Relaxed structures from a DFT study of C on O's site next to Cl on O's site in Ga2O3 (C2/m)

They can include metastable forms and reference structures, such as a clean host or a free molecule. Learned potentials proposed many of the starting structures, and made any amorphous part.

A periodic cell (CClGa68O100, charge -1), relaxed in r2SCAN:
170
Lattice="-3.3555 -4.5596 -11.2827 -1.3864 -12.1589 5.6413 -10.8701 6.0794 -5.6413" pbc="T T T"
Ga -13.504 1.508 -15.206
O -13.052 -4.552 -13.496
O -13.071 -1.52 -13.49
O -13.079 1.487 -13.451
Ga -10.186 -3.027 -12.94
Ga -10.198 0.012 -12.941
O -9.23 -4.557 -12.629
O -9.212 -1.5 -12.634
Ga -13.411 -6.07 -12.328
Ga -13.411 -3.043 -12.336
Ga -13.433 -0.023 -12.301
O -11.526 -6.07 -11.646
O -11.53 -3.034 -11.645
O -11.523 -0.026 -11.631
O -5.439 -4.571 -11.507
O -13.568 -7.592 -10.928
O -7.472 -6.089 -10.901
O -13.585 -4.558 -10.945
O -7.459 -3.036 -10.898
O -13.591 -1.532 -10.924
Ga -11.691 -10.633 -10.229
Ga -11.689 -7.585 -10.22
Ga -5.607 -6.087 -10.181
Ga -11.687 -4.566 -10.237
Ga -5.607 -3.052 -10.169
Ga -11.685 -1.526 -10.243
Ga -11.677 1.491 -10.242
O -9.775 -7.61 -9.914
O -3.664 -6.067 -9.906
O -9.776 -4.553 -9.91
O -9.774 -1.524 -9.895
O -9.751 1.499 -9.912
Ga -8.775 -9.118 -9.62
Ga -8.812 -6.081 -9.6
Ga -8.79 -3.044 -9.598
Ga -8.766 -0.016 -9.618
O -12.075 -12.141 -9.067
O -12.048 -9.12 -9.086
O -5.91 -7.622 -9.078
O -11.987 -6.072 -9.094
O -12.036 -3.036 -9.097
O -5.883 -1.51 -9.066
O -12.031 -0.012 -9.073
O -11.975 3.04 -9.132
O -5.968 -4.578 -9.023
O -8.295 -12.166 -7.859
O -8.275 -9.133 -7.858
O -8.282 -6.084 -7.849
O -8.273 -3.031 -7.843
O -8.287 0.003 -7.849
Ga -11.578 3.048 -7.35
Ga -5.441 -10.654 -7.325
Ga -11.532 -9.12 -7.33
Ga -5.458 -7.626 -7.299
Ga -11.606 -6.076 -7.263
Ga -5.481 -4.592 -7.269
Ga -11.524 -3.028 -7.341
Ga -5.398 -1.513 -7.286
Ga -11.546 0.009 -7.307
O -4.449 -12.175 -7.05
O -10.524 -7.619 -7.069
O -10.525 -4.535 -7.069
O -10.553 -10.651 -7.036
O -4.45 -9.135 -7.034
O -4.473 -6.106 -7.011
O -4.492 -3.082 -7.027
O -10.54 -1.502 -7.036
O -10.563 1.538 -7.031
O -10.525 4.52 -6.95
Ga -8.68 -13.67 -6.679
Ga -8.65 -10.646 -6.704
Ga -8.662 -7.605 -6.699
Ga -8.667 -4.562 -6.694
Ga -2.591 -3.065 -6.673
Ga -8.636 -1.514 -6.691
Ga -8.648 1.513 -6.68
O -12.888 -9.245 -6.059
O -6.775 -13.706 -6.028
O -6.769 -10.658 -6.015
O -6.792 -7.609 -6.002
O -6.806 -4.574 -5.973
O -6.753 -1.506 -5.998
O -6.753 1.515 -5.992
C -12.949 -6.083 -5.941
O -8.819 -12.177 -5.286
O -8.82 -9.153 -5.289
O -8.848 -6.087 -5.292
O -2.721 -4.621 -5.268
O -8.82 -3.011 -5.287
O -2.792 -1.728 -5.268
O -8.816 0.016 -5.289
O -8.817 3.034 -5.268
Ga -12.985 -7.688 -4.84
Ga -6.931 -12.169 -4.614
Ga -6.957 -9.126 -4.596
Ga -6.979 -6.079 -4.59
Ga -6.967 -3.042 -4.583
Ga -6.92 0.007 -4.598
Ga -6.956 3.047 -4.574
O -5.059 -15.254 -4.312
O -5.03 -12.172 -4.313
O -5.059 -9.104 -4.318
O -5.069 -6.081 -4.266
O -11.136 -1.496 -4.283
O -5.021 0.003 -4.257
O -11.152 1.531 -4.282
O -11.114 -7.639 -4.184
O -11.116 -4.522 -4.196
O -5.09 -3.076 -4.239
Ga -4.071 -13.716 -4.028
Ga -4.07 -10.629 -4.023
Ga -10.131 -9.15 -3.958
Ga -4.067 -7.596 -3.988
Ga -10.182 -6.079 -3.98
Ga -4.059 -4.57 -3.979
Ga -10.137 -3.008 -3.965
Ga -4.074 -1.557 -3.98
Ga -10.151 0.018 -3.986
Ga -10.173 3.054 -3.984
O -7.274 -10.656 -3.439
O -7.334 -7.599 -3.445
O -7.351 -4.564 -3.427
O -7.301 -1.507 -3.44
O -7.295 1.521 -3.429
O -3.657 -13.77 -2.264
O -3.642 -10.563 -2.267
O -9.649 -9.14 -2.186
O -3.611 -7.574 -2.22
O -9.697 -6.077 -2.193
O -3.584 -4.552 -2.208
O -9.653 -3.01 -2.197
O -3.701 -1.54 -2.174
O -3.701 1.537 -2.176
Ga -6.798 -10.649 -1.66
Ga -6.858 -7.577 -1.677
Ga -6.848 -4.556 -1.669
Ga -6.844 -1.52 -1.666
O -5.782 -12.157 -1.373
O -5.88 -9.085 -1.401
O -5.854 -6.068 -1.383
O -5.868 -3.046 -1.362
O -11.908 -4.512 -1.334
Ga -3.829 -12.162 -1.133
Ga -3.976 -9.092 -1.06
Ga -3.935 -6.069 -1.055
Ga -10.002 -4.535 -1.055
Ga -10.006 -7.611 -1.049
Ga -3.954 -3.046 -1.031
Ga -3.976 -0.003 -1.03
O -2.016 -8.991 -0.436
O -2.023 -6.048 -0.376
O -2.035 -3.02 -0.381
O -8.167 -7.577 -0.344
O -8.165 -4.562 -0.348
O -4.096 -7.535 0.346
O -4.176 -10.425 0.362
O -10.241 -6.077 0.37
O -4.091 -4.548 0.35
Ga -2.12 -10.548 0.788
Ga -2.186 -7.571 1.017
Ga -2.188 -4.554 1.017
O -6.465 -9.076 1.403
O -6.426 -6.069 1.38
Ga -5.453 -10.599 1.655
Ga -5.422 -7.587 1.651
O -2.493 -9.117 2.133
O -2.542 -6.067 2.184
Cl -2.954 -12.157 2.512
Ga -2.104 -9.128 3.917
Ga -1.921 -12.152 4.46
